Relaxed structures: Fm-3m Au(111) on Imma BaAg2(011)

8 cells of Au(111) on 2 of BaAg2(011), with [1-21] along [100]; the film is strained by −0.6% and −1.7% in the plane and +1.6% along its normal. The learned potential PET-MAD placed the film on the substrate, for up to three pairs of terminations. DFT then relaxed up to 6 Å on each side of the interface, with the rest of the substrate held and the rest of the film rigid, and the same atoms of each slab alone.

The interface (Ag16Au40Ba8), relaxed in r2SCAN+rVV10:
64
Lattice="4.9495 0 0 0 11.5626 0 0 0 35.84" pbc="T T F"
Ba 0.002 2.184 7.134
Ba 2.477 7.965 7.134
Ag 0.004 5.672 7.57
Ag 2.479 11.453 7.57
Ag 2.479 4.563 8.186
Ag 0.004 10.345 8.186
Ag 2.478 2.035 9.494
Ag 0.004 7.817 9.494
Ag 0.003 0.983 10.473
Ag 2.478 6.764 10.473
Ba 4.947 4.423 10.592
Ba 2.472 10.204 10.592
Ba 2.455 1.891 13.021
Ag 2.495 5.377 12.999
Ba 0.025 7.672 13.025
Ag 4.934 11.157 13.001
Ag 0.028 4.338 14.048
Ag 2.453 10.128 14.057
Ag 4.898 1.757 15.439
Ag 2.536 7.541 15.447
Ba 2.53 4.166 16.273
Ba 4.902 9.947 16.28
Ag 2.37 0.756 16.477
Ag 0.113 6.539 16.481
Au 3.834 0.691 18.835
Au 1.291 2.174 18.771
Au 3.591 6.475 18.838
Au 1.181 7.945 18.788
Au 1.123 5.077 18.947
Au 1.351 10.867 18.947
Au 3.752 3.541 19.063
Au 3.669 9.335 19.067
Au 0.441 0.697 21.341
Au 2.909 2.111 21.376
Au 0.473 3.569 21.399
Au 2.91 5.037 21.36
Au 0.416 6.489 21.374
Au 2.896 7.883 21.388
Au 0.47 9.358 21.354
Au 2.939 10.819 21.416
Au 2.085 0.682 23.765
Au 4.56 2.127 23.765
Au 2.085 3.573 23.765
Au 4.56 5.018 23.765
Au 2.085 6.463 23.765
Au 4.56 7.909 23.765
Au 2.085 9.354 23.765
Au 4.56 10.799 23.765
Au 3.739 0.677 26.178
Au 1.264 2.122 26.178
Au 3.739 3.568 26.178
Au 1.264 5.013 26.178
Au 3.739 6.458 26.178
Au 1.264 7.904 26.178
Au 3.739 9.349 26.178
Au 1.264 10.794 26.178
Au 0.443 0.678 28.653
Au 2.917 2.123 28.653
Au 0.443 3.568 28.653
Au 2.917 5.014 28.653
Au 0.443 6.459 28.653
Au 2.917 7.904 28.653
Au 0.443 9.35 28.653
Au 2.917 10.795 28.653

The strained slab of Fm-3m Au(111) alone (Au40), relaxed in r2SCAN+rVV10:
40
Lattice="4.9495 0 0 0 11.5626 0 0 0 23.04" pbc="T T F"
Au 3.691 0.677 6.725
Au 1.216 2.123 6.726
Au 3.691 3.568 6.726
Au 1.216 5.013 6.726
Au 3.691 6.459 6.726
Au 1.216 7.904 6.726
Au 3.691 9.349 6.725
Au 1.216 10.794 6.725
Au 0.415 0.675 9.145
Au 2.89 2.12 9.146
Au 0.415 3.566 9.145
Au 2.89 5.011 9.146
Au 0.415 6.457 9.145
Au 2.89 7.902 9.145
Au 0.415 9.347 9.145
Au 2.89 10.792 9.145
Au 2.099 0.673 11.523
Au 4.574 2.118 11.523
Au 2.099 3.564 11.523
Au 4.574 5.009 11.523
Au 2.099 6.454 11.523
Au 4.574 7.899 11.523
Au 2.099 9.345 11.523
Au 4.574 10.79 11.523
Au 3.753 0.668 13.937
Au 1.278 2.113 13.937
Au 3.753 3.558 13.937
Au 1.278 5.004 13.937
Au 3.753 6.449 13.937
Au 1.278 7.894 13.937
Au 3.753 9.34 13.937
Au 1.278 10.785 13.937
Au 0.457 0.669 16.411
Au 2.932 2.114 16.411
Au 0.457 3.559 16.411
Au 2.932 5.005 16.411
Au 0.457 6.45 16.411
Au 2.932 7.895 16.411
Au 0.457 9.341 16.411
Au 2.932 10.786 16.411
